Relaxed surfaces of Ag11Cd10Rb3 (P-6)

Miller indices refer to the conventional cell with roughly a = 5.1 Å, c = 29.5 Å. A slab's termination, or an adsorbate's site, needn't be the most stable one. Unless it was free, the lattice is the bulk crystal's, which may come from another functional.

A (11-25) slab (55 Ag, 50 Cd and 15 Rb atoms), relaxed in r2SCAN+rVV10 with the first 41 atoms held:
120
Lattice="8.784 0 0 4.392 32.3318 0 0 0 26.9963" pbc="T T F"
Ag 4.392 29.685 11.506
Ag 7.331 29.678 11.524
Ag 10.237 29.678 11.524
Rb 4.392 8.724 11.774
Cd 1.475 5.033 12.031
Cd 4.392 5.025 12.048
Cd 7.309 5.033 12.031
Ag 1.461 2.081 12.615
Ag 4.392 2.079 12.62
Ag 7.323 2.081 12.615
Rb 8.784 17.641 12.818
Cd 5.856 31.544 13.232
Cd 11.712 31.544 13.232
Ag 8.784 31.551 13.235
Cd 4.392 20.999 13.345
Cd 7.309 21.006 13.327
Cd 10.259 21.006 13.327
Rb 7.32 12.686 13.462
Ag 5.853 23.623 13.529
Ag 8.784 23.621 13.533
Ag 11.715 23.623 13.529
Ag 4.392 26.151 13.69
Cd 7.32 26.159 13.693
Cd 10.248 26.159 13.693
Ag 8.784 28.691 13.839
Ag 5.845 28.683 13.857
Ag 11.723 28.683 13.857
Rb 8.784 7.73 14.106
Cd 2.917 4.038 14.363
Cd 5.867 4.038 14.363
Cd 8.784 4.031 14.381
Ag 2.931 1.087 14.948
Ag 5.853 1.087 14.948
Ag 8.784 1.085 14.952
Rb 4.392 16.647 15.151
Cd 7.32 30.549 15.564
Cd 10.248 30.549 15.564
Ag 4.392 30.557 15.568
Cd 2.917 20.012 15.659
Cd 5.867 20.012 15.66
Cd 8.784 20.004 15.677
Rb 8.77 6.362 6.097
Rb 8.629 20.07 7.927
Ag 4.392 3.934 8.081
Ag 7.329 3.949 8.138
Ag 1.453 3.951 8.137
Cd 1.483 1.162 8.443
Cd 7.301 1.16 8.443
Ag 4.392 1.187 8.619
Cd 4.39 23.327 8.556
Cd 7.316 23.419 8.555
Cd 10.242 23.394 8.553
Cd 7.289 28.284 8.75
Cd 10.277 28.283 8.751
Rb 7.402 14.983 8.945
Ag 5.838 25.802 8.876
Ag 8.785 25.836 8.902
Ag 11.721 25.792 8.877
Ag 4.389 28.252 8.97
Ag 5.844 30.699 9.171
Ag 8.783 30.693 9.156
Ag 11.722 30.699 9.171
Cd 2.93 6.011 9.433
Cd 5.855 6.011 9.435
Cd 8.784 6.014 9.655
Ag 2.933 3.032 10.361
Ag 5.851 3.032 10.362
Ag 8.784 3.005 10.382
Rb 4.275 18.761 10.379
Cd 2.915 0.186 10.88
Cd 5.869 0.186 10.88
Ag 8.784 0.194 10.87
Cd 5.869 22.093 10.901
Cd 11.698 22.12 10.912
Cd 8.785 22.098 10.959
Rb 2.961 13.765 11.182
Ag 4.394 24.682 11.241
Ag 7.323 24.682 11.241
Ag 10.241 24.687 11.24
Cd 5.875 27.215 11.331
Cd 11.693 27.215 11.33
Ag 8.783 27.214 11.354
Rb 2.99 11.727 15.833
Ag 4.392 22.643 15.835
Ag 7.326 22.641 15.838
Ag 10.241 22.641 15.837
Cd 5.879 25.131 16.069
Ag 8.784 25.123 16.054
Cd 11.689 25.13 16.068
Ag 4.392 27.705 16.142
Ag 7.325 27.687 16.151
Ag 10.243 27.686 16.151
Cd 4.392 2.949 16.747
Cd 7.318 3.021 16.748
Rb 4.326 6.587 16.66
Cd 1.465 3.042 16.763
Ag 5.866 32.313 17.252
Ag 8.784 32.317 17.302
Ag 11.703 32.309 17.254
Rb 8.753 16.389 17.542
Ag 8.784 29.525 17.854
Rb 7.442 10.576 18.002
Cd 5.877 29.565 18.024
Cd 11.692 29.563 18.023
Cd 4.392 19.575 18.244
Ag 5.848 22.05 18.227
Ag 11.719 22.048 18.227
Ag 8.784 22.086 18.229
Cd 10.256 19.648 18.31
Cd 7.311 19.653 18.315
Ag 8.784 26.798 18.444
Ag 4.392 24.417 18.471
Ag 5.851 26.821 18.467
Ag 11.716 26.82 18.467
Cd 7.286 24.405 18.773
Cd 10.282 24.405 18.773
Cd 8.786 1.492 19.102
Cd 2.915 1.701 19.053
Cd 5.871 1.698 19.055
Rb 8.672 5.002 19.569

A (10-11) slab (33 Ag, 30 Cd and 9 Rb atoms), relaxed in r2SCAN+rVV10 with the first 30 atoms held:
72
Lattice="5.0715 0 0 2.5357 30.0647 0 0 0 29.6326" pbc="T T F"
Cd 2.536 0.863 12.268
Cd 4.22 21.164 12.295
Ag 0.844 3.236 12.616
Ag 5.915 23.621 12.672
Cd 4.22 5.693 12.993
Cd 2.536 25.993 13.019
Rb 5.071 17.688 13.273
Ag 4.233 28.352 13.379
Cd 5.071 0.65 13.717
Cd 6.775 20.948 13.754
Ag 3.379 3.021 14.069
Rb 2.536 13.214 14.092
Ag 3.384 23.407 14.118
Cd 1.684 5.482 14.419
Ag 5.071 25.771 14.467
Ag 6.749 28.14 14.816
Ag 2.536 0.444 15.166
Cd 4.22 20.733 15.214
Ag 0.848 2.808 15.515
Ag 5.915 23.194 15.563
Cd 4.239 5.267 15.878
Cd 2.536 25.565 15.916
Ag 4.233 27.928 16.253
Rb 2.536 8.527 16.36
Cd 5.071 0.222 16.613
Cd 6.756 20.522 16.64
Ag 3.379 2.594 16.961
Ag 3.379 22.979 17.017
Cd 1.684 5.051 17.338
Cd 5.071 25.351 17.364
Cd 6.812 22.297 7.935
Ag 3.481 24.404 8.464
Cd 5.112 26.735 8.604
Rb 2.088 18.66 8.659
Ag 6.722 29.001 9.127
Cd 2.569 1.257 9.267
Cd 4.282 21.733 9.256
Ag 0.93 3.531 9.789
Rb 4.854 14.093 9.778
Ag 5.96 24.211 9.793
Cd 4.283 5.724 9.94
Ag 2.571 26.495 10.054
Ag 4.203 28.817 10.388
Ag 5.097 1.069 10.73
Cd 6.767 21.461 10.882
Ag 3.413 3.339 11.13
Ag 3.393 23.86 11.269
Cd 1.748 5.837 11.352
Cd 5.077 26.254 11.592
Rb 4.811 9.028 11.658
Ag 6.798 28.581 11.94
Ag 6.797 27.699 17.692
Rb 2.196 17.191 17.931
Cd 5.076 30.027 18.041
Cd 4.28 20.367 18.28
Ag 0.859 2.356 18.365
Rb 5.051 12.389 18.543
Ag 5.948 22.875 18.502
Cd 4.228 4.74 18.747
Ag 2.56 25.146 18.904
Ag 4.199 27.465 19.245
Ag 2.568 29.79 19.581
Cd 1.745 20.491 19.692
Ag 3.42 2.01 19.842
Ag 3.466 22.682 19.841
Cd 1.733 4.505 20.384
Cd 5.104 24.958 20.364
Ag 6.718 27.283 20.505
Rb 4.465 7.561 20.909
Cd 5.108 29.55 21.028
Ag 0.941 1.823 21.17
Cd 4.264 3.926 21.701

A (10-11) slab (55 Ag, 50 Cd and 15 Rb atoms), relaxed in r2SCAN+rVV10 with the first 30 atoms held:
120
Lattice="5.0715 0 0 2.5357 30.0647 0 0 0 38.3224" pbc="T T F"
Cd 5.071 0.222 16.613
Cd 6.756 20.522 16.64
Ag 3.379 2.594 16.961
Ag 3.379 22.979 17.017
Cd 1.684 5.051 17.338
Cd 5.071 25.351 17.364
Rb 2.536 17.047 17.618
Ag 6.768 27.71 17.724
Cd 2.536 0.008 18.062
Cd 4.239 20.306 18.099
Ag 0.844 2.379 18.414
Rb 5.071 12.573 18.437
Ag 5.92 22.766 18.462
Cd 4.22 4.841 18.764
Ag 2.536 25.129 18.811
Ag 4.213 27.498 19.161
Ag 2.536 29.867 19.511
Cd 6.755 20.091 19.559
Ag 3.384 2.166 19.86
Ag 3.379 22.552 19.908
Cd 1.703 4.625 20.223
Cd 5.071 24.924 20.261
Ag 6.769 27.286 20.598
Rb 5.071 7.885 20.705
Cd 4.22 19.88 20.985
Cd 5.071 29.645 20.958
Ag 0.844 1.952 21.306
Ag 5.915 22.338 21.362
Cd 4.22 4.41 21.683
Cd 2.536 24.71 21.709
Cd 6.776 22.326 7.893
Ag 3.483 24.409 8.419
Rb 1.823 18.697 8.581
Cd 5.134 26.737 8.59
Ag 6.781 28.998 9.085
Cd 4.246 21.719 9.222
Cd 2.598 1.242 9.266
Rb 4.353 14.096 9.725
Ag 0.947 3.518 9.778
Ag 5.954 24.221 9.792
Cd 4.241 5.664 9.878
Ag 2.593 26.498 10.025
Ag 4.259 28.803 10.398
Ag 5.128 1.054 10.709
Cd 6.775 21.498 10.857
Ag 3.417 3.302 11.147
Ag 3.391 23.906 11.232
Cd 1.712 5.858 11.33
Rb 4.406 8.981 11.488
Cd 5.099 26.269 11.603
Ag 6.845 28.579 11.903
Cd 4.235 21.269 12.234
Cd 2.561 0.814 12.284
Ag 0.851 3.186 12.615
Ag 5.913 23.661 12.677
Cd 4.237 5.625 12.955
Cd 2.559 26.016 13.006
Rb 4.615 17.759 13.11
Ag 4.284 28.359 13.38
Cd 5.093 0.647 13.7
Cd 6.783 20.917 13.729
Rb 2.027 13.136 14.018
Ag 3.379 2.997 14.063
Ag 3.368 23.423 14.108
Cd 1.694 5.403 14.342
Ag 5.082 25.771 14.492
Ag 6.783 28.147 14.801
Ag 2.545 0.444 15.19
Cd 4.227 20.773 15.206
Ag 0.837 2.804 15.509
Ag 5.913 23.183 15.562
Cd 4.243 5.289 15.868
Cd 2.536 25.57 15.917
Rb 2.22 8.523 16.119
Ag 4.247 27.929 16.259
Rb 4.794 16.408 22.146
Ag 4.247 27.066 22.064
Cd 2.537 29.424 22.405
Cd 1.708 19.648 22.453
Ag 3.378 1.744 22.759
Ag 3.374 22.127 22.814
Rb 2.438 11.974 22.977
Cd 1.692 4.151 23.115
Ag 5.081 24.488 23.134
Ag 6.784 26.849 23.523
Ag 5.083 29.222 23.83
Cd 4.23 19.517 23.977
Ag 0.833 1.506 24.215
Ag 5.913 21.936 24.26
Cd 4.249 4 24.589
Cd 2.557 24.285 24.624
Ag 4.285 26.638 24.945
Rb 2.175 7.185 25.13
Cd 2.56 28.98 25.318
Cd 1.703 19.318 25.363
Ag 3.375 1.266 25.643
Ag 3.389 21.747 25.706
Cd 5.098 24.118 26.041
Cd 1.699 3.677 26.089
Ag 6.845 26.418 26.42
Rb 1.96 15.954 26.735
Cd 5.1 28.729 26.723
Cd 4.258 19.081 26.989
Ag 0.859 1.027 27.091
Ag 5.955 21.63 27.179
Rb 4.825 11.096 27.336
Cd 4.238 3.414 27.456
Ag 2.592 23.879 27.615
Ag 4.257 26.195 27.926
Ag 2.592 28.501 28.299
Cd 1.718 19.254 28.429
Ag 3.418 0.714 28.537
Ag 3.481 21.415 28.544
Cd 1.714 3.219 29.101
Cd 5.133 23.691 29.057
Ag 6.779 26 29.238
Rb 4.367 6.246 29.622
Cd 5.132 28.263 29.734
Ag 0.944 0.528 29.904
Cd 4.246 2.625 30.427

A (11-24) slab (55 Ag, 50 Cd and 15 Rb atoms), relaxed in r2SCAN+rVV10 with the first 44 atoms held:
120
Lattice="8.784 0 0 0 31.4241 0 0 0 27.5202" pbc="T T F"
Ag 0 30.417 12.133
Cd 2.928 30.409 12.13
Cd 5.856 30.409 12.13
Rb 4.392 7.544 12.37
Rb 0 16.514 12.75
Cd 1.475 3.882 12.9
Cd 4.392 3.875 12.919
Cd 7.309 3.882 12.9
Ag 0 27.609 12.948
Cd 1.475 19.907 13.007
Cd 4.392 19.901 13.026
Cd 7.309 19.907 13.007
Ag 0 22.53 13.019
Ag 2.931 22.532 13.015
Ag 5.853 22.532 13.015
Cd 1.464 25.073 12.99
Ag 4.392 25.065 12.987
Cd 7.32 25.073 12.99
Ag 2.939 27.602 12.966
Ag 5.845 27.602 12.966
Ag 1.461 0.981 13.703
Ag 4.392 0.98 13.707
Ag 7.323 0.981 13.703
Rb 7.32 11.62 13.76
Cd 1.464 29.59 14.53
Ag 4.392 29.598 14.533
Cd 7.32 29.59 14.53
Rb 0 6.725 14.77
Rb 4.392 15.695 15.15
Cd 0 3.057 15.319
Cd 2.917 3.063 15.3
Cd 5.867 3.063 15.301
Ag 4.392 26.79 15.348
Cd 0 19.083 15.426
Cd 2.917 19.089 15.407
Cd 5.867 19.089 15.407
Ag 1.461 21.713 15.415
Ag 4.392 21.712 15.419
Ag 7.323 21.713 15.415
Ag 0 24.247 15.387
Cd 2.928 24.255 15.39
Cd 5.856 24.255 15.39
Ag 1.453 26.784 15.366
Ag 7.331 26.784 15.366
Cd 1.466 5.131 7.732
Cd 7.318 5.105 7.71
Rb 8.67 18.538 7.675
Cd 4.394 5.147 7.793
Cd 1.493 26.759 7.884
Cd 7.29 26.759 7.883
Cd 4.391 21.825 8.1
Cd 1.459 21.891 8.086
Cd 7.318 21.909 8.085
Ag 4.39 26.748 8.149
Ag 0.001 24.347 8.248
Ag 2.935 24.301 8.236
Ag 5.842 24.308 8.236
Ag 0 29.16 8.252
Ag 2.935 29.17 8.274
Ag 5.847 29.169 8.274
Ag 4.395 2.508 9.006
Ag 1.466 2.582 9.022
Ag 7.321 2.578 9.024
Rb 7.351 13.423 9.055
Rb 8.682 8.139 9.33
Cd 1.493 31.271 9.5
Cd 7.29 31.269 9.502
Ag 4.392 31.212 9.67
Rb 4.318 17.404 10.274
Cd 2.925 4.709 10.411
Cd 5.867 4.716 10.41
Cd 0.002 4.683 10.473
Cd 2.914 20.801 10.521
Cd 5.87 20.783 10.515
Cd 0 20.788 10.576
Ag -0.001 25.948 10.57
Cd 2.901 25.941 10.558
Cd 5.883 25.941 10.558
Ag 1.448 28.444 10.61
Ag 4.392 28.426 10.609
Ag 7.336 28.444 10.61
Ag 1.455 23.402 10.661
Ag 4.393 23.402 10.667
Ag 7.326 23.4 10.661
Ag 0.001 1.719 11.322
Ag 2.926 1.743 11.32
Ag 5.859 1.745 11.321
Rb 2.917 12.412 11.353
Ag 0.002 0.142 16.069
Ag 2.933 0.147 16.061
Ag 5.848 0.141 16.058
Rb 2.968 10.839 16.182
Ag 0.001 28.758 16.903
Cd 2.916 28.755 16.91
Cd 5.868 28.752 16.91
Rb 4.334 5.801 17.302
Rb 8.758 15.46 17.527
Cd 7.296 2.049 17.738
Cd 1.486 2.071 17.75
Cd 4.392 2.077 17.797
Ag 0 21.181 17.817
Ag 2.934 21.155 17.818
Ag 5.85 21.157 17.818
Ag 4.391 23.553 17.828
Ag 0 25.964 17.773
Ag 2.935 25.97 17.8
Ag 5.849 25.969 17.8
Cd 4.392 18.684 18.011
Cd 1.476 18.756 18.063
Cd 7.307 18.761 18.067
Cd 1.492 23.558 18.068
Cd 7.292 23.558 18.069
Ag 1.456 30.717 18.426
Ag 4.392 30.731 18.426
Ag 7.328 30.708 18.429
Rb 7.443 9.781 18.477
Ag 4.392 27.962 19.217
Cd 1.472 27.905 19.344
Cd 7.311 27.9 19.345
Rb 8.69 4.583 19.819
